Relaxed surfaces of BiAlB2O6 (R-3)

Miller indices refer to the conventional cell with roughly a = 4.8 Å, c = 15.5 Å. A slab's termination, or an adsorbate's site, needn't be the most stable one. Unless it was free, the lattice is the bulk crystal's, which may come from another functional.

A (01-12) slab (3 Al, 6 B, 3 Bi and 18 O atoms), relaxed in r2SCAN:
30
Lattice="4.7765 0 0 0 5.8467 0 0 0 27.5139" pbc="T T F"
O 0.512 0.726 8.446
B 4.737 5.344 8.77
O 0.851 4.26 8.952
O 3.421 5.141 9.008
Bi 0.06 2.273 9.825
Al 2.186 4.817 10.189
O 2.009 3.017 10.774
O 0.881 5.838 11.027
O 3.379 5.271 11.631
B 4.741 5.236 11.86
B 2.455 2.535 12.034
O 3.792 2.449 12.216
O 1.551 2.107 12.956
O 0.444 4.614 12.992
Al 0 2.917 13.757
Bi 2.388 5.84 13.757
O 4.332 1.22 14.522
O 3.225 3.726 14.558
O 0.985 3.384 15.298
B 2.321 3.298 15.48
B 0.035 0.597 15.654
O 1.397 0.562 15.883
O 3.896 5.842 16.487
O 2.768 2.817 16.74
Al 2.59 1.017 17.325
Bi 4.716 3.56 17.689
O 1.355 0.692 18.506
O 3.925 1.573 18.561
B 0.039 0.49 18.743
O 4.265 5.107 19.068
